Relaxed point defects in YTaO4 (C2/c)

Each is one defect in a periodic cell, named by the atoms that it adds and removes. Nearby atoms may have rearranged, and its site needn't be the most stable one. Unless it was free, the lattice is the bulk crystal's, which may come from another functional.

Y in place of one O atom (O39Ta10Y11, charge -1, atomic moments summing to 1.7 μB), loosely relaxed in r2SCAN:
60
Lattice="7.1906 5.4835 3.8354 7.1906 -5.4835 3.8354 3.0937 5.4835 -7.6791" pbc="T T T"
O 3.936 5.099 -6.608
O 5.501 3.211 -5.177
O 5.908 5.796 -4.896
Y 7.588 4.059 -4.788
Ta 4.088 4.401 -4.811
O 2.715 3.175 -4.486
O 7.287 2.293 -3.293
O 10.899 7.716 -3.264
Ta 5.956 1.023 -3.013
Ta 9.489 6.56 -2.93
Y 9.412 1.446 -2.842
O 7.658 5.162 -2.786
O 4.59 2.298 -2.63
O 8.07 7.813 -2.588
O 11.475 2.223 -2.411
O 9.089 3.146 -1.303
Y 4.476 4.002 -1.172
O 6.037 0.37 -1.13
O 9.625 5.805 -1.117
Y 7.811 -1.44 -0.971
Ta 7.799 4.467 -0.975
O 12.921 5.764 -0.997
O 2.497 0.335 -0.863
Ta 14.939 4.379 -0.947
O 6.11 5.864 -0.876
O 9.564 0.32 -0.834
Y 11.05 3.936 -0.688
O 6.464 3.206 -0.61
O 13.335 3.224 -0.607
O 4.097 2.267 0.531
O 11.005 2.254 0.72
O 4.482 -0.331 0.836
O 11.455 -0.319 0.809
O 7.992 5.189 0.83
Y 6.185 1.469 0.895
Y 13.169 1.512 0.912
O 14.855 5.215 0.87
O 7.904 -0.241 1.001
Ta 2.654 1.002 0.961
Ta 9.6 1.009 1.044
Y 9.632 7.027 1.009
O 11.32 5.197 1.099
O 8.304 2.318 1.341
O 5.976 3.138 2.448
O 12.9 3.216 2.521
O 9.422 -2.228 2.572
Ta 7.783 -1.043 2.881
O 9.825 0.331 2.855
O 6.142 0.371 2.929
Y 8.028 4.043 2.851
Ta 11.538 4.44 2.879
O 10.132 3.241 3.23
O 6.541 -2.334 3.346
O 14.73 2.344 4.448
Y 9.829 -1.549 4.848
O 11.715 -0.251 4.843
Ta 13.357 1.09 4.817
Y 9.947 1.632 4.767
O 12.018 2.363 5.163
O 13.581 0.347 6.619

Y in place of one O atom (O39Ta10Y11, charge -3), loosely relaxed in r2SCAN:
60
Lattice="7.1906 5.4835 3.8354 7.1906 -5.4835 3.8354 3.0937 5.4835 -7.6791" pbc="T T T"
O 3.916 5.096 -6.61
O 5.499 3.199 -5.19
O 5.907 5.795 -4.9
Y 7.585 4.082 -4.8
Ta 4.096 4.392 -4.823
O 2.728 3.154 -4.484
O 7.272 2.292 -3.313
O 10.936 7.738 -3.321
Ta 5.951 1.01 -3.018
Ta 9.597 6.504 -2.919
Y 9.402 1.454 -2.833
O 7.653 5.146 -2.785
O 4.577 2.29 -2.62
O 8.09 7.822 -2.599
O 11.424 2.201 -2.353
O 9.06 3.126 -1.302
Y 4.465 3.993 -1.158
O 6.029 0.363 -1.13
O 9.599 5.764 -1.073
Y 7.821 -1.477 -0.978
Ta 7.796 4.487 -0.969
O 12.916 5.74 -0.984
O 2.489 0.342 -0.865
Ta 14.975 4.395 -0.944
O 6.11 5.853 -0.885
O 9.55 0.293 -0.846
Y 11.035 3.924 -0.721
O 6.467 3.208 -0.609
O 13.379 3.199 -0.604
O 4.144 2.237 0.47
O 11.025 2.237 0.696
O 4.486 -0.344 0.826
O 11.458 -0.345 0.794
Y 6.194 1.462 0.882
Y 13.237 1.516 0.899
O 7.964 5.197 0.857
O 14.838 5.23 0.89
O 7.903 -0.238 1.017
Ta 2.65 1.04 0.962
Ta 9.608 1.006 1.022
Y 9.595 7.054 1.049
O 11.314 5.186 1.094
O 8.323 2.328 1.326
O 6 3.183 2.372
O 12.896 3.211 2.513
O 9.389 -2.207 2.617
O 9.874 0.361 2.814
O 6.041 0.433 2.892
Y 8.035 4.048 2.861
Ta 11.536 4.44 2.876
Ta 7.724 -0.915 2.98
O 10.141 3.237 3.226
O 6.539 -2.273 3.392
O 14.711 2.331 4.417
O 11.681 -0.208 4.833
Ta 13.329 1.067 4.831
Y 9.961 1.581 4.76
Y 9.861 -1.62 4.882
O 12.023 2.382 5.195
O 13.605 0.371 6.654

Y in place of one O atom (O39Ta10Y11, charge +2, atomic moments summing to 0.9 μB), loosely relaxed in r2SCAN:
60
Lattice="7.1906 5.4835 3.8354 7.1906 -5.4835 3.8354 3.0937 5.4835 -7.6791" pbc="T T T"
O 3.98 5.11 -6.606
O 5.486 3.214 -5.145
O 5.924 5.8 -4.901
Ta 4.061 4.4 -4.791
Y 7.532 4.032 -4.745
O 2.688 3.177 -4.482
O 7.299 2.293 -3.232
O 10.883 7.685 -3.247
Ta 5.927 1.073 -2.99
Ta 9.437 6.574 -2.932
Y 9.428 1.444 -2.837
O 7.638 5.178 -2.765
O 4.572 2.325 -2.626
O 8.06 7.825 -2.627
O 11.58 2.239 -2.489
O 9.126 3.161 -1.3
Y 4.496 4.038 -1.173
O 9.651 5.817 -1.157
O 6.065 0.381 -1.149
Y 7.821 -1.418 -1.005
Ta 7.806 4.439 -0.97
O 12.909 5.81 -0.977
Ta 14.943 4.34 -0.904
O 2.503 0.333 -0.85
O 9.595 0.346 -0.82
O 6.068 5.888 -0.824
O 13.362 3.281 -0.705
Y 11.067 3.971 -0.661
O 6.448 3.213 -0.579
O 3.976 2.305 0.597
O 11.028 2.279 0.73
O 4.475 -0.311 0.845
O 11.479 -0.307 0.814
O 8.016 5.214 0.808
O 14.933 5.183 0.834
O 7.869 -0.223 0.927
Y 6.184 1.474 0.904
Y 13.148 1.496 0.934
Ta 2.666 0.961 0.964
Y 9.656 6.995 0.976
Ta 9.628 1.045 1.059
O 11.321 5.207 1.117
O 8.292 2.314 1.343
O 12.936 3.214 2.526
O 9.407 -2.211 2.566
Ta 7.71 -1.25 2.599
O 5.969 3.09 2.571
Y 8.057 4.041 2.834
O 9.861 0.341 2.865
Ta 11.563 4.425 2.88
O 6.286 0.242 2.966
O 10.141 3.252 3.224
O 6.456 -2.422 3.258
O 14.747 2.427 4.613
Y 9.708 -1.425 4.715
Ta 13.387 1.121 4.827
Y 9.924 1.693 4.78
O 11.699 -0.389 4.948
O 11.999 2.326 5.129
O 13.537 0.295 6.6

Y in place of one O atom (O39Ta10Y11, charge +4, atomic moments summing to 0.7 μB), loosely relaxed in r2SCAN:
60
Lattice="7.1906 5.4835 3.8354 7.1906 -5.4835 3.8354 3.0937 5.4835 -7.6791" pbc="T T T"
O 3.993 5.15 -6.593
O 5.492 3.239 -5.131
O 5.903 5.818 -4.872
Ta 4.054 4.402 -4.781
Y 7.538 4.055 -4.702
O 2.665 3.177 -4.512
O 7.295 2.287 -3.246
O 10.917 7.694 -3.242
Ta 5.916 1.069 -3.029
Ta 9.4 6.677 -2.976
Y 9.421 1.438 -2.835
O 4.579 2.333 -2.651
O 7.598 5.226 -2.744
O 8.012 7.905 -2.687
O 11.582 2.297 -2.484
O 9.173 3.173 -1.303
O 9.752 5.784 -1.316
O 6.052 0.396 -1.179
Y 4.556 4.004 -1.201
Y 7.811 -1.379 -1.07
Ta 7.843 4.435 -0.99
O 12.756 5.803 -0.997
Ta 14.971 4.273 -0.903
O 2.515 0.338 -0.827
O 9.586 0.363 -0.804
O 6.029 5.89 -0.776
O 13.354 3.293 -0.749
O 6.483 3.218 -0.585
Y 11.102 3.916 -0.561
O 3.938 2.365 0.606
O 11.441 -0.313 0.844
O 11.017 2.26 0.798
O 14.925 5.191 0.783
O 8.083 5.261 0.75
O 7.567 -2.984 0.898
O 4.474 -0.256 0.882
O 7.813 -0.226 0.87
Y 6.19 1.474 0.891
Y 9.696 6.983 0.947
Ta 2.66 0.952 0.989
Y 13.127 1.482 0.982
Ta 9.606 1.02 1.077
O 11.292 5.195 1.141
O 8.3 2.313 1.327
Ta 7.728 -1.411 2.4
O 9.467 -2.26 2.544
O 6.001 3.021 2.603
O 12.94 3.224 2.559
Y 8.097 4.04 2.828
O 9.702 0.264 2.914
Ta 11.573 4.448 2.915
O 6.412 0.17 3.039
O 10.165 3.255 3.242
O 6.47 -2.419 3.299
Y 9.656 -1.447 4.663
Ta 13.388 1.123 4.848
Y 9.956 1.721 4.813
O 11.615 -0.409 4.989
O 12.03 2.339 5.162
O 13.544 0.24 6.569

Y in place of one O atom (O39Ta10Y11, charge -2, atomic moments summing to 0.8 μB), loosely relaxed in r2SCAN:
60
Lattice="7.1906 5.4835 3.8354 7.1906 -5.4835 3.8354 3.0937 5.4835 -7.6791" pbc="T T T"
O 3.91 5.103 -6.609
O 5.501 3.211 -5.189
O 5.907 5.807 -4.901
Y 7.582 4.069 -4.795
Ta 4.093 4.403 -4.823
O 2.72 3.174 -4.488
O 7.269 2.285 -3.312
O 10.918 7.713 -3.265
Ta 5.947 1.004 -3.019
Ta 9.506 6.557 -2.928
Y 9.398 1.446 -2.84
O 7.67 5.17 -2.794
O 4.59 2.292 -2.626
O 8.08 7.81 -2.578
O 11.422 2.221 -2.376
O 9.062 3.141 -1.325
Y 4.483 3.989 -1.151
O 6.042 0.371 -1.129
O 9.628 5.803 -1.113
Y 7.807 -1.446 -0.973
Ta 14.95 4.386 -0.966
Ta 7.797 4.486 -0.97
O 12.902 5.741 -0.997
O 2.501 0.347 -0.851
O 6.104 5.857 -0.882
O 9.55 0.315 -0.835
Y 11.033 3.923 -0.713
O 6.478 3.211 -0.58
O 13.366 3.194 -0.605
O 4.14 2.27 0.498
O 11.007 2.244 0.714
O 4.504 -0.323 0.84
O 11.455 -0.33 0.804
O 7.993 5.205 0.847
Y 6.192 1.47 0.893
Y 13.177 1.512 0.907
O 14.839 5.209 0.868
O 7.907 -0.251 1.007
Ta 9.608 0.999 1.038
Ta 2.65 1.065 0.967
Y 9.623 7.03 1.019
O 11.313 5.191 1.101
O 8.318 2.313 1.35
O 5.994 3.145 2.44
O 12.89 3.223 2.512
O 9.399 -2.257 2.574
O 9.831 0.314 2.841
Ta 7.782 -1.036 2.899
O 6.149 0.379 2.926
Y 8.037 4.048 2.863
Ta 11.532 4.451 2.891
O 10.136 3.241 3.237
O 6.531 -2.325 3.349
O 14.724 2.342 4.416
O 11.692 -0.198 4.839
Ta 13.349 1.083 4.823
Y 9.977 1.601 4.766
Y 9.833 -1.57 4.86
O 12.03 2.391 5.175
O 13.58 0.35 6.631

Y in place of one Ta atom (O40Ta9Y11, charge -1, atomic moments summing to 0.8 μB), loosely relaxed in r2SCAN:
60
Lattice="7.1906 5.4835 3.8354 7.1906 -5.4835 3.8354 3.0937 5.4835 -7.6791" pbc="T T T"
O 3.99 5.176 -6.593
O 5.554 3.191 -5.124
O 5.934 5.847 -4.942
Y 7.667 4.067 -4.8
Ta 4.11 4.338 -4.841
O 2.712 3.098 -4.59
O 7.367 2.319 -3.237
O 11.104 7.977 -3.227
O 11.38 5.141 -3.037
Ta 5.97 1.135 -2.902
Y 9.463 1.433 -2.888
Y 9.463 6.686 -2.888
O 7.545 5.141 -2.74
O 4.557 2.317 -2.563
O 7.821 7.978 -2.552
O 11.558 2.318 -2.539
O 9.18 3.129 -1.338
O 6.135 0.37 -1.105
Y 7.775 -1.424 -0.963
Y 4.321 4.028 -0.966
Y 11.259 4.067 -0.977
Ta 7.844 4.393 -0.988
O 9.559 5.68 -0.951
O 9.51 0.306 -0.871
Ta 14.818 4.337 -0.935
O 2.507 0.37 -0.828
O 5.933 5.85 -0.817
O 12.991 5.847 -0.834
O 13.373 3.19 -0.655
O 6.422 3.198 -0.604
O 4.084 2.317 0.631
O 11.03 2.29 0.563
O 11.431 -0.391 0.77
O 4.467 -0.321 0.819
O 7.871 5.14 0.844
O 14.936 5.176 0.816
Ta 9.648 1.075 0.933
Ta 2.672 1.135 0.97
Y 6.183 1.43 0.95
Y 13.092 1.451 0.967
Y 9.649 6.913 0.952
O 7.962 -0.343 1.058
O 11.365 5.162 1.083
O 8.273 2.296 1.302
O 9.411 -2.285 2.505
O 12.867 3.193 2.582
O 9.899 0.365 2.721
O 5.932 3.099 2.654
Ta 7.989 -1.09 2.89
O 6.273 0.196 2.854
Y 8.059 4.06 2.865
Ta 11.512 4.417 2.869
O 6.654 -2.356 3.238
O 10.158 3.192 3.155
O 14.749 2.297 4.436
Ta 13.375 1.075 4.806
Y 9.931 1.451 4.772
O 11.592 -0.391 4.969
O 11.992 2.289 5.176
O 13.514 0.307 6.609

Ta in place of one O atom (O39Ta11Y10, charge +1), loosely relaxed in r2SCAN:
60
Lattice="7.1906 5.4835 3.8354 7.1906 -5.4835 3.8354 3.0937 5.4835 -7.6791" pbc="T T T"
O 3.912 5.137 -6.629
O 5.496 3.234 -5.17
O 5.908 5.87 -4.937
Y 7.551 4.061 -4.786
Ta 4.083 4.421 -4.845
O 2.708 3.191 -4.505
O 7.329 2.341 -3.194
O 10.874 7.717 -3.242
Ta 5.973 1.114 -2.879
Ta 9.406 6.646 -2.905
Y 9.43 1.46 -2.849
O 7.618 5.205 -2.755
O 8.002 7.876 -2.661
O 4.564 2.322 -2.618
O 11.486 2.276 -2.474
O 9.161 3.195 -1.297
Y 4.527 4.004 -1.17
O 6.139 0.341 -1.087
O 9.637 5.85 -1.147
Ta 7.828 4.438 -0.974
Y 7.82 -1.403 -0.948
O 2.502 0.306 -0.853
O 13.334 3.288 -0.931
Ta 14.905 4.395 -0.913
O 9.559 0.372 -0.813
Y 11.129 4.037 -0.757
O 5.994 5.846 -0.822
O 12.995 5.871 -0.8
O 6.505 3.18 -0.6
O 4.169 2.307 0.488
O 11.027 2.282 0.686
O 4.497 -0.327 0.835
O 11.474 -0.311 0.793
O 8.001 5.194 0.812
O 14.969 5.163 0.849
Ta 2.693 1.083 0.911
Y 6.228 1.456 0.931
Y 13.112 1.479 0.924
O 7.961 -0.278 1.038
Y 9.664 6.974 0.981
Ta 9.65 1.005 1.058
O 11.34 5.182 1.145
O 8.32 2.285 1.377
O 5.954 3.166 2.549
O 12.926 3.188 2.526
O 9.368 -2.359 2.621
Ta 7.802 -1.106 2.878
O 9.856 0.193 2.873
Y 8.07 4.033 2.852
Ta 11.526 4.372 2.906
O 6.223 0.336 3.004
O 10.136 3.173 3.247
O 6.5 -2.351 3.289
O 14.755 2.362 4.483
Ta 9.729 -1.702 4.58
Ta 13.377 1.16 4.776
Y 9.877 1.51 4.844
O 11.45 -0.408 4.951
O 11.968 2.315 5.128
O 13.451 0.33 6.541

Ta in place of one O atom (O39Ta11Y10, charge +3), loosely relaxed in r2SCAN:
60
Lattice="7.1906 5.4835 3.8354 7.1906 -5.4835 3.8354 3.0937 5.4835 -7.6791" pbc="T T T"
O 3.966 5.153 -6.605
O 5.482 3.256 -5.128
O 5.887 5.833 -4.884
Ta 4.048 4.422 -4.788
Y 7.55 4.04 -4.72
O 2.68 3.184 -4.506
O 7.334 2.334 -3.159
O 10.857 7.721 -3.249
Ta 5.977 1.094 -2.894
Ta 9.374 6.666 -2.917
Y 9.443 1.46 -2.843
O 7.611 5.211 -2.73
O 7.985 7.897 -2.692
O 4.578 2.313 -2.632
O 11.633 2.301 -2.636
O 9.195 3.196 -1.32
Y 4.571 3.981 -1.198
O 9.685 5.851 -1.202
O 6.091 0.336 -1.078
Y 7.808 -1.393 -0.979
O 13.328 3.319 -0.962
Ta 7.844 4.416 -0.963
O 2.515 0.272 -0.853
Ta 14.896 4.388 -0.913
O 9.589 0.388 -0.792
Y 11.159 4.032 -0.766
O 6.023 5.863 -0.787
O 12.99 5.89 -0.844
O 6.502 3.177 -0.551
O 3.966 2.291 0.555
O 11.021 2.277 0.696
O 7.588 -3.021 0.79
O 11.434 -0.308 0.849
O 8.045 5.23 0.789
O 14.962 5.175 0.844
O 4.45 -0.33 0.864
Y 6.209 1.446 0.949
O 7.922 -0.241 0.982
Ta 2.678 0.924 0.954
Y 13.102 1.476 0.97
Y 9.697 6.951 0.951
Ta 9.642 1.028 1.092
O 11.359 5.169 1.128
O 8.302 2.292 1.37
O 5.923 3.14 2.529
O 9.448 -2.319 2.569
O 12.936 3.169 2.562
Ta 7.794 -1.267 2.668
Y 8.052 4.031 2.826
Ta 11.542 4.375 2.89
O 6.325 0.242 3.044
O 9.75 0.189 2.972
O 10.137 3.178 3.224
O 6.479 -2.414 3.266
Ta 9.766 -1.541 4.497
Ta 13.403 1.201 4.793
O 11.418 -0.409 4.921
Y 9.883 1.653 4.866
O 11.972 2.326 5.14
O 13.448 0.302 6.518

Ta in place of one O atom (O39Ta11Y10, charge +5), loosely relaxed in r2SCAN:
60
Lattice="7.1906 5.4835 3.8354 7.1906 -5.4835 3.8354 3.0937 5.4835 -7.6791" pbc="T T T"
O 4.009 5.028 -6.59
O 5.513 3.154 -5.143
O 6 5.702 -4.865
Ta 4.076 4.285 -4.753
Y 7.606 3.976 -4.712
O 2.646 3.126 -4.532
O 10.871 7.723 -3.252
O 7.384 2.385 -3.123
Ta 5.958 1.208 -2.856
Ta 9.352 6.747 -2.858
Y 9.451 1.472 -2.84
O 7.969 8.006 -2.767
O 4.54 2.441 -2.661
O 7.64 5.261 -2.694
O 11.677 2.087 -2.469
O 9.219 3.206 -1.287
Y 4.501 4.194 -1.25
O 9.698 5.897 -1.165
O 6.066 0.368 -1.103
Ta 7.802 4.384 -0.971
Y 7.816 -1.357 -0.948
O 2.414 0.214 -0.916
O 13.296 3.313 -0.903
O 9.578 0.346 -0.84
Ta 14.93 4.47 -0.806
O 13.105 5.861 -0.77
Y 11.092 4.161 -0.673
O 6.381 3.216 -0.642
O 3.935 2.071 0.484
O 11.06 2.423 0.715
O 7.645 -2.988 0.801
O 4.426 -0.436 0.817
O 11.459 -0.229 0.755
O 7.979 5.253 0.754
Ta 2.658 0.557 0.949
Ta 9.635 1.18 0.932
Y 6.184 1.467 0.916
Y 13.126 1.498 0.918
O 15.032 5.239 0.915
O 7.841 -0.215 1.004
Y 9.679 6.973 0.978
O 11.348 5.26 1.14
O 8.231 2.392 1.197
O 5.853 3.165 2.495
O 12.977 3.153 2.569
O 9.734 0.404 2.693
O 9.506 -2.175 2.812
Ta 7.888 -1.043 2.754
Y 8.016 3.973 2.775
Ta 11.546 4.299 2.818
O 13.142 0.433 3.046
O 6.374 0.3 3.113
O 10.12 3.165 3.211
O 6.663 -2.326 3.273
Ta 9.875 -2.031 4.8
Ta 13.465 1.246 4.76
Y 9.884 1.51 4.775
O 11.238 -0.63 4.884
O 11.97 2.259 5.156
O 13.367 0.307 6.497

Ta in place of one O atom (O39Ta11Y10, charge +7), loosely relaxed in r2SCAN:
60
Lattice="7.1906 5.4835 3.8354 7.1906 -5.4835 3.8354 3.0937 5.4835 -7.6791" pbc="T T T"
O 4.043 5.028 -6.628
O 5.455 3.206 -5.09
O 5.882 5.745 -4.84
Y 7.538 3.982 -4.696
Ta 4.052 4.411 -4.741
O 2.697 3.194 -4.461
O 10.828 7.722 -3.299
Y 9.462 1.426 -3.051
O 7.425 2.345 -3.092
Ta 9.379 6.636 -2.954
Ta 6.019 1.146 -2.825
O 11.662 2.137 -2.671
O 7.681 5.142 -2.696
O 8.02 7.853 -2.657
O 4.632 2.41 -2.616
Y 4.689 4.154 -1.308
O 9.719 5.841 -1.212
O 6.161 0.311 -1.077
O 9.573 0.38 -1.083
O 13.337 3.354 -1.078
Y 7.869 -1.356 -1.025
O 9.313 3.03 -0.988
Ta 14.944 4.551 -1.004
O 2.458 0.186 -0.923
Ta 7.903 4.423 -0.915
O 6.078 5.903 -0.828
O 13.071 5.891 -0.796
Y 11.24 4.276 -0.699
O 6.524 3.226 -0.563
O 3.946 2.119 0.438
Ta 9.668 1.515 0.453
O 11.21 2.577 0.74
O 8.039 5.366 0.745
O 4.399 -0.447 0.814
O 15.016 5.16 0.782
O 11.174 -0.036 0.85
Ta 2.678 0.598 0.916
Y 6.184 1.452 0.923
Y 13.175 1.512 0.94
O 7.69 -2.796 0.955
O 8.059 -0.134 0.97
Y 9.749 7.011 0.974
O 11.426 5.253 1.183
O 8.265 2.326 1.349
Ta 7.792 -1.169 2.542
O 5.834 3.178 2.493
O 9.617 -1.965 2.643
O 13.032 3.059 2.77
Y 8.02 3.984 2.792
Ta 11.552 4.224 2.841
O 6.299 0.23 2.952
O 6.534 -2.365 3.183
O 10.136 3.069 3.195
O 8.445 -0.564 4.422
Ta 9.86 -1.963 4.642
O 11.242 -0.544 4.704
Ta 13.467 1.405 4.666
Y 9.796 1.588 4.915
O 11.917 2.258 5.153
O 13.379 0.359 6.349

Ta in place of one O atom (O39Ta11Y10, charge -1), loosely relaxed in r2SCAN:
60
Lattice="7.1906 5.4835 3.8354 7.1906 -5.4835 3.8354 3.0937 5.4835 -7.6791" pbc="T T T"
O 3.929 5.1 -6.626
O 5.515 3.196 -5.181
O 5.931 5.798 -4.919
Y 7.625 4.056 -4.797
Ta 4.105 4.371 -4.844
O 2.711 3.171 -4.478
O 7.311 2.294 -3.287
O 10.898 7.739 -3.25
Ta 5.964 1.044 -2.963
Y 9.409 1.45 -2.877
Ta 9.471 6.611 -2.904
O 7.637 5.16 -2.782
O 4.581 2.305 -2.62
O 8.008 7.811 -2.554
O 11.443 2.22 -2.408
O 9.094 3.153 -1.303
Y 4.445 4.056 -1.167
O 6.086 0.363 -1.115
O 9.609 5.829 -1.094
Y 7.804 -1.419 -0.953
Ta 14.905 4.4 -1.013
Ta 7.79 4.452 -0.985
O 2.489 0.338 -0.873
O 9.509 0.319 -0.88
O 12.94 5.786 -0.928
O 6.066 5.87 -0.883
Y 11.056 4.003 -0.763
O 13.325 3.199 -0.685
O 6.441 3.214 -0.641
O 4.18 2.219 0.522
O 11.008 2.295 0.665
O 4.502 -0.367 0.829
O 11.448 -0.313 0.761
O 7.967 5.187 0.822
O 14.847 5.176 0.838
Y 6.219 1.439 0.916
Y 13.142 1.507 0.895
Ta 2.657 1.033 0.957
Ta 9.588 1.06 0.956
Y 9.648 7.01 1.017
O 7.94 -0.285 1.08
O 11.335 5.192 1.104
O 8.276 2.353 1.289
O 5.956 3.155 2.488
O 12.89 3.194 2.547
O 9.856 0.435 2.74
O 9.489 -2.241 2.797
Y 8.037 4.043 2.844
Ta 11.514 4.405 2.886
O 6.179 0.403 2.961
Ta 7.919 -0.923 3.105
O 10.115 3.223 3.238
O 6.626 -2.239 3.378
O 14.747 2.335 4.487
O 11.567 -0.324 4.782
Ta 13.366 1.117 4.768
Y 9.912 1.486 4.761
Ta 9.92 -1.83 4.912
O 11.996 2.314 5.173
O 13.502 0.351 6.569

Ta in place of one O atom (O39Ta11Y10, charge -3), loosely relaxed in r2SCAN:
60
Lattice="7.1906 5.4835 3.8354 7.1906 -5.4835 3.8354 3.0937 5.4835 -7.6791" pbc="T T T"
O 4.016 5.133 -6.617
O 5.548 3.124 -5.089
Y 7.655 3.929 -4.999
O 5.894 5.776 -4.958
Ta 4.113 4.315 -4.845
O 2.692 3.092 -4.666
O 7.425 2.33 -3.205
O 11.092 7.849 -3.208
Ta 6.002 1.166 -2.907
Y 9.497 1.349 -2.938
O 11.393 5.085 -2.918
Ta 9.428 7.016 -2.927
Ta 9.409 4.407 -2.789
O 7.492 5.193 -2.799
O 4.582 2.331 -2.585
O 11.547 2.288 -2.512
O 7.81 7.893 -2.526
O 9.537 5.951 -1.216
O 6.083 0.407 -1.132
Y 7.744 -1.428 -0.998
O 9.52 0.24 -0.918
Y 4.314 4.004 -0.947
Ta 14.835 4.297 -0.906
O 2.555 0.392 -0.795
Y 11.329 3.963 -0.766
Ta 7.517 4.618 -0.846
O 13.031 5.791 -0.785
O 13.4 3.118 -0.656
O 6.384 3.163 -0.459
O 10.949 2.214 0.577
O 4.074 2.301 0.671
O 11.402 -0.466 0.759
O 4.525 -0.311 0.822
O 14.925 5.168 0.839
O 7.619 -0.335 0.927
Y 9.67 6.934 0.906
Ta 9.443 0.906 0.978
Ta 2.659 1.13 0.995
Y 6.163 1.426 0.997
Y 12.992 1.405 0.952
O 8.195 5.161 0.992
O 11.298 5.207 1.092
O 8.231 2.26 1.436
O 9.454 -2.316 2.403
O 12.845 3.247 2.475
Ta 8.283 -0.884 2.781
O 5.952 3.014 2.817
O 10.034 0.322 2.859
O 12.889 0.363 2.927
Y 8.092 4.018 2.901
Ta 11.498 4.445 2.868
O 6.287 0.349 3.093
O 6.659 -2.324 3.233
O 10.168 3.227 3.271
O 14.782 2.302 4.337
Ta 13.574 0.952 4.754
Y 9.993 1.374 4.824
O 11.574 -0.511 5.011
O 12.025 2.173 5.142
O 13.503 0.183 6.622

Ta in place of one O atom (O39Ta11Y10, charge +2, atomic moments summing to 0.8 μB), loosely relaxed in r2SCAN:
60
Lattice="7.1906 5.4835 3.8354 7.1906 -5.4835 3.8354 3.0937 5.4835 -7.6791" pbc="T T T"
O 3.962 5.139 -6.612
O 5.49 3.228 -5.143
O 5.915 5.835 -4.913
Y 7.551 4.033 -4.753
Ta 4.069 4.405 -4.812
O 2.692 3.18 -4.505
O 7.345 2.345 -3.163
O 10.862 7.716 -3.247
Ta 5.977 1.122 -2.865
Ta 9.39 6.65 -2.903
Y 9.448 1.457 -2.849
O 7.624 5.203 -2.742
O 7.999 7.883 -2.675
O 4.563 2.327 -2.612
O 11.592 2.281 -2.559
O 9.187 3.194 -1.307
Y 4.521 4.015 -1.168
O 9.656 5.853 -1.163
O 6.111 0.336 -1.074
Y 7.815 -1.399 -0.966
Ta 7.832 4.414 -0.969
O 13.329 3.311 -0.939
Ta 14.897 4.402 -0.907
O 2.502 0.289 -0.845
O 9.582 0.374 -0.812
O 6.008 5.852 -0.813
O 13.017 5.884 -0.789
Y 11.145 4.052 -0.745
O 6.486 3.177 -0.582
O 4.046 2.29 0.532
O 11.033 2.286 0.687
O 4.462 -0.337 0.849
O 11.465 -0.307 0.81
O 8.017 5.201 0.799
Ta 2.699 0.979 0.94
Y 6.211 1.461 0.941
Y 13.113 1.476 0.943
O 14.981 5.176 0.856
O 7.935 -0.244 0.995
Y 9.673 6.965 0.97
Ta 9.648 1.028 1.057
O 11.342 5.185 1.149
O 8.306 2.297 1.358
O 5.931 3.157 2.538
O 12.933 3.177 2.534
O 9.383 -2.324 2.595
Ta 7.783 -1.163 2.753
Y 8.055 4.024 2.841
O 9.811 0.21 2.883
Ta 11.533 4.361 2.894
O 6.262 0.292 3.019
O 10.133 3.171 3.234
O 6.501 -2.388 3.266
Ta 9.714 -1.571 4.541
O 14.763 2.395 4.523
Ta 13.389 1.172 4.78
O 11.452 -0.413 4.939
Y 9.877 1.554 4.856
O 11.97 2.316 5.129
O 13.457 0.317 6.535

Ta in place of one O atom (O39Ta11Y10, charge +4, atomic moments summing to 0.8 μB), loosely relaxed in r2SCAN:
60
Lattice="7.1906 5.4835 3.8354 7.1906 -5.4835 3.8354 3.0937 5.4835 -7.6791" pbc="T T T"
O 4.009 5.082 -6.605
O 5.499 3.173 -5.143
O 5.971 5.725 -4.869
Ta 4.078 4.341 -4.781
Y 7.57 3.982 -4.71
O 2.675 3.15 -4.503
O 10.859 7.719 -3.257
O 7.378 2.355 -3.137
Ta 5.968 1.165 -2.864
Y 9.454 1.449 -2.856
Ta 9.372 6.69 -2.871
O 7.639 5.22 -2.696
O 7.992 7.925 -2.688
O 4.565 2.393 -2.624
O 11.657 2.15 -2.514
O 9.213 3.187 -1.289
Y 4.511 4.133 -1.226
O 9.712 5.869 -1.169
O 6.085 0.357 -1.091
Y 7.83 -1.367 -0.972
Ta 7.828 4.383 -0.956
O 2.465 0.243 -0.888
O 13.324 3.286 -0.872
Ta 14.878 4.43 -0.865
O 9.591 0.351 -0.846
O 13.056 5.877 -0.795
Y 11.131 4.096 -0.667
O 6.412 3.211 -0.615
O 3.93 2.162 0.567
O 11.061 2.366 0.723
O 7.644 -2.968 0.809
O 4.449 -0.402 0.841
O 11.469 -0.264 0.777
O 8.01 5.264 0.766
Y 6.177 1.479 0.928
Y 13.125 1.489 0.931
O 15.002 5.198 0.871
O 7.863 -0.191 0.965
Ta 2.704 0.704 0.955
Ta 9.624 1.146 0.964
Y 9.702 6.97 0.97
O 8.248 2.39 1.24
O 11.366 5.234 1.153
O 5.875 3.17 2.513
O 12.973 3.156 2.578
O 9.478 -2.216 2.71
Ta 7.83 -1.125 2.678
O 9.762 0.376 2.724
Y 8.025 4.009 2.799
Ta 11.554 4.323 2.854
O 6.354 0.266 3.078
O 13.157 0.414 3.065
O 6.592 -2.37 3.249
O 10.124 3.182 3.216
Ta 9.722 -1.834 4.7
Ta 13.46 1.254 4.771
Y 9.874 1.556 4.783
O 11.22 -0.57 4.884
O 11.963 2.276 5.141
O 13.387 0.312 6.482
